Relaxed surfaces of TaMo5Te8H (P31)

Miller indices refer to the conventional cell with roughly a = 10.4 Å, c = 11.9 Å. A slab's termination, or an adsorbate's site, needn't be the most stable one. Unless it was free, the lattice is the bulk crystal's, which may come from another functional.

A (10-11) slab with OH added as an adsorbate (H7Mo30OTa6Te48), relaxed in RPBE with the first 45 atoms held:
92
Lattice="10.5503 0 0 5.2752 15.2328 0 0 0 27.8026" pbc="T T F"
Te 1.8 0.065 6.156
Te 7.102 5.146 6.17
Te 12.315 10.226 6.18
Te 3.595 3.445 6.837
Te 8.865 8.587 6.905
Te 14.088 13.64 6.883
Mo 4.216 0.819 7.208
Mo 9.493 5.977 7.222
Te 4.926 8.328 7.223
Mo 4.18 11.024 7.182
Te 10.198 13.393 7.242
Te 10.22 3.279 7.28
Te 6.762 1.438 8.064
Te 12.036 6.598 8.087
Te 6.749 11.672 8.104
Mo 1.954 1.807 8.332
Mo 7.208 6.947 8.4
Mo 12.475 11.931 8.385
Mo 13.108 9.242 8.639
Mo 7.888 14.306 8.611
Ta 7.747 4.089 8.684
H 8.748 5.834 9.015
H 14.093 10.918 9.029
H 3.514 0.798 9.052
Mo 4.453 2.546 9.303
Mo 14.931 12.701 9.335
Mo 9.686 7.602 9.365
Mo 10.407 4.917 9.613
Ta 5.174 9.857 9.615
Mo 10.402 15.011 9.59
Te 0.29 0.091 9.804
Te 10.798 10.274 9.844
Te 5.505 5.218 9.865
Te 2.071 3.39 10.676
Te 12.64 13.569 10.707
Te 7.414 8.479 10.774
Mo 13.327 10.901 10.836
Mo 8.107 5.82 10.866
Ta 2.859 0.723 10.958
Te 8.772 13.244 11.017
Te 8.855 3.134 11.077
Te 3.473 8.232 11.104
Te 5.414 1.583 11.79
Te 10.656 6.657 11.792
Te 5.317 11.729 11.782
Te 6.965 5.549 13.532
Te 12.313 10.587 13.533
Te 1.663 0.403 13.576
Te 8.841 9.046 14.214
Te 3.512 3.986 14.269
Te 14.126 14.122 14.301
Mo 4.199 1.321 14.392
Mo 9.503 6.36 14.432
Mo 4.269 11.484 14.449
Te 10.219 3.688 14.572
Te 4.969 8.754 14.62
Te 10.238 13.828 14.58
Te 12.04 6.934 15.413
Te 6.773 1.973 15.467
Te 6.816 12.069 15.475
Mo 1.945 2.208 15.7
Mo 7.254 7.342 15.692
Mo 12.513 12.43 15.736
Mo 7.95 4.589 15.94
Ta 13.09 9.549 15.99
Mo 7.922 14.73 15.981
H 3.611 1.208 16.282
H 14.083 11.328 16.273
H 8.808 6.333 16.39
Mo 4.449 2.98 16.628
Mo 9.735 8.063 16.598
Mo 15.032 13.058 16.695
Ta 5.232 0.121 16.934
Mo 10.369 5.297 16.889
Mo 5.172 10.371 16.919
Te 0.306 0.527 17.232
Te 5.658 5.621 17.229
Te 10.837 10.705 17.271
Te 2.125 3.87 18.011
Te 7.39 8.886 18.044
Mo 2.836 1.214 18.075
Mo 13.446 11.297 18.121
Te 12.754 13.963 18.118
Te 8.732 3.538 18.385
Te 3.545 8.634 18.428
Te 8.765 13.831 18.508
Ta 8.104 6.195 18.659
Te 10.689 7.089 19.009
Te 5.28 1.986 19.11
Te 5.333 12.056 19.128
O 7.581 6.151 20.493
H 7.709 5.482 21.181

A (10-11) slab with OH added as an adsorbate (H7Mo30OTa6Te48), relaxed in RPBE with the first 45 atoms held:
92
Lattice="10.5503 0 0 5.2752 15.2328 0 0 0 27.8026" pbc="T T F"
Te 5.226 1.967 6.196
Te 10.601 7.058 6.17
Te 5.29 12.104 6.166
Te 8.71 13.786 6.812
Te 8.726 3.547 6.899
Te 3.527 8.651 6.87
Ta 8.163 6.217 7.093
Mo 2.792 1.175 7.213
Mo 13.412 11.306 7.161
Te 12.682 13.954 7.187
Te 2.083 3.826 7.255
Te 7.338 8.88 7.298
Te 10.806 10.685 8.027
Te 0.261 0.518 8.067
Te 5.579 5.566 8.072
Ta 5.18 0.093 8.383
Mo 10.396 5.276 8.404
Mo 5.133 10.415 8.363
Mo 14.971 13.077 8.607
Mo 4.389 2.961 8.682
Mo 9.772 8.022 8.691
H 3.569 1.185 9.007
H 8.797 6.302 8.972
H 14.04 11.341 9.017
Ta 13.075 9.571 9.316
Mo 7.867 14.714 9.333
Mo 7.92 4.559 9.381
Mo 1.908 2.188 9.592
Mo 7.226 7.304 9.642
Mo 12.461 12.439 9.57
Te 6.744 1.942 9.785
Te 12.059 6.919 9.836
Te 6.769 12.076 9.814
Te 10.197 3.664 10.73
Te 4.944 8.779 10.683
Mo 9.51 6.34 10.831
Mo 4.226 11.49 10.832
Te 10.181 13.804 10.757
Mo 4.168 1.295 10.888
Te 3.476 3.949 11.05
Te 14.086 14.127 11.019
Te 8.814 9.007 11.075
Te 1.627 0.41 11.746
Te 6.967 5.516 11.792
Te 12.285 10.595 11.789
Te 5.403 1.592 13.541
Te 10.646 6.645 13.513
Te 5.313 11.664 13.537
Te 3.482 8.235 14.176
Ta 2.846 0.732 14.291
Te 8.825 3.118 14.273
Te 8.751 13.25 14.279
Mo 8.101 5.818 14.404
Te 7.407 8.48 14.539
Mo 13.298 10.909 14.473
Te 2.048 3.397 14.641
Te 12.595 13.576 14.597
Te 0.263 0.077 15.448
Te 5.467 5.225 15.4
Te 10.759 10.279 15.441
Mo 10.378 4.915 15.69
Mo 10.37 15.012 15.723
Ta 5.171 9.764 15.76
Mo 9.682 7.603 15.929
Mo 14.892 12.679 15.938
Mo 4.406 2.549 16.003
H 3.47 0.799 16.226
H 8.71 5.844 16.272
H 14.059 10.927 16.324
Ta 7.694 4.109 16.621
Mo 13.102 9.228 16.61
Mo 7.853 14.303 16.679
Mo 7.163 6.968 16.88
Mo 12.403 11.954 16.936
Mo 1.903 1.789 16.954
Te 6.707 11.678 17.147
Te 12.019 6.588 17.2
Te 6.706 1.457 17.272
Te 10.165 3.27 18.021
Mo 4.16 0.821 18.092
Mo 9.473 5.976 18.062
Te 4.904 8.295 18.097
Te 10.145 13.395 18.08
Mo 4.109 11.183 18.246
Te 13.991 13.819 18.24
Te 8.855 8.587 18.396
Te 3.528 3.442 18.463
Te 12.167 10.092 18.987
Te 1.748 0.052 19.135
Te 7.067 5.194 19.123
O 4.567 11.278 20.149
H 4.919 12.115 20.496
